Relaxed structures: Ibam V6Si5(011) on Pm-3m PrHg(110)

2 cells of V6Si5(011) on 6 of PrHg(110), with [100] along [001]; the film is strained by +2.9% and −1.7% in the plane and +0.0% along its normal. The learned potential PET-MAD placed the film on the substrate, for up to three pairs of terminations. DFT then relaxed up to 6 Å on each side of the interface, with the rest of the substrate held and the rest of the film rigid, and the same atoms of each slab alone.

The strained slab of Ibam V6Si5(011) alone (60 Si and 72 V atoms), relaxed in r2SCAN+rVV10:
132
Lattice="7.6502 0 0 0 16.2286 0 0 0 26.88" pbc="T T F"
Si 6.398 4.66 6.741
Si 2.573 12.775 6.741
Si 4.973 1.101 6.874
Si 1.148 9.215 6.874
Si 1.931 3.313 7.382
Si 5.757 11.427 7.382
V 7.216 2.313 7.475
V 2.687 7.543 7.464
V 3.39 10.427 7.476
V 6.511 15.657 7.464
V 4.541 3.299 7.659
V 0.716 11.413 7.659
V 2.628 1.145 7.88
Si 3.223 5.259 7.901
V 6.453 9.259 7.88
Si 7.048 13.373 7.901
V 0.71 5.215 8.135
V 4.535 13.33 8.135
V 5.484 6.322 8.52
V 1.66 14.436 8.52
Si 0.374 7.521 8.614
Si 4.198 15.635 8.615
Si 0.405 0.427 8.973
Si 6.426 4.052 8.999
Si 4.23 8.542 8.974
Si 2.601 12.166 8.999
V 5.633 1.599 9.401
V 1.808 9.714 9.401
Si 3.243 2.635 9.716
V 0.69 2.683 9.741
V 2.609 6.831 9.699
Si 7.068 10.75 9.715
V 4.516 10.797 9.741
V 6.434 14.945 9.699
V 2.598 0.418 10.228
V 6.423 8.532 10.228
Si 1.959 4.583 10.301
V 4.47 4.56 10.317
V 0.645 12.675 10.317
Si 5.784 12.697 10.301
V 7.339 5.739 10.681
V 3.513 13.853 10.681
Si 4.859 6.804 11.013
Si 1.034 14.918 11.013
Si 6.428 3.291 11.214
Si 2.602 11.405 11.214
Si 1.041 7.886 11.303
Si 4.866 16 11.303
V 7.319 0.82 11.666
V 3.494 8.934 11.666
Si 1.939 1.981 11.987
V 4.483 1.99 12.028
V 2.591 6.133 12.044
V 0.658 10.104 12.028
Si 5.764 10.095 11.987
V 6.417 14.247 12.044
V 0.72 3.885 12.609
Si 3.274 3.885 12.62
V 6.433 7.876 12.574
V 4.545 11.999 12.609
Si 7.099 12 12.62
V 2.608 15.99 12.574
V 5.558 5.033 12.973
V 1.733 13.147 12.973
Si 0.345 6.121 13.298
Si 4.17 14.235 13.298
Si 6.428 2.599 13.457
Si 2.603 10.713 13.457
Si 4.169 7.191 13.614
Si 0.344 15.306 13.614
V 5.558 0.167 13.944
V 1.733 8.281 13.944
V 0.718 1.313 14.307
Si 3.272 1.312 14.298
V 2.606 5.436 14.338
V 4.543 9.427 14.307
Si 7.097 9.426 14.298
V 6.431 13.55 14.338
V 6.415 7.185 14.839
V 2.59 15.299 14.839
Si 1.928 3.22 14.897
V 4.483 3.217 14.856
V 0.658 11.332 14.856
Si 5.753 11.334 14.897
V 7.297 4.355 15.213
V 3.472 12.47 15.213
Si 4.85 5.445 15.589
Si 1.025 13.559 15.589
Si 6.416 1.904 15.72
Si 2.591 10.019 15.72
Si 0.988 6.505 15.843
Si 4.813 14.62 15.843
V 3.458 7.588 16.205
V 7.283 15.703 16.205
Si 1.931 0.644 16.512
Si 5.756 8.758 16.512
V 4.471 0.636 16.583
V 0.645 8.75 16.583
V 2.586 4.818 16.661
V 6.411 12.932 16.661
V 0.696 2.525 17.143
Si 3.246 2.582 17.102
V 4.521 10.639 17.143
Si 7.071 10.696 17.102
V 6.397 6.532 17.223
V 2.572 14.647 17.223
V 5.606 3.637 17.513
V 1.78 11.752 17.513
Si 0.385 4.785 17.837
Si 4.21 12.9 17.837
Si 6.419 1.13 18.018
Si 2.594 9.244 18.018
V 1.687 6.906 18.244
V 5.512 15.02 18.244
Si 4.169 5.811 18.336
Si 0.344 13.926 18.336
V 0.772 0.003 18.62
V 4.597 8.117 18.62
V 2.62 4.029 18.977
Si 7.137 8.069 19.028
V 6.445 12.143 18.977
Si 3.311 16.183 19.028
V 4.491 2.01 19.118
V 0.666 10.124 19.118
V 7.179 3.01 19.351
V 6.529 5.777 19.41
V 3.353 11.125 19.351
V 2.704 13.891 19.41
Si 1.849 1.891 19.558
Si 5.674 10.005 19.558
Si 4.982 4.098 20.081
Si 1.157 12.212 20.081
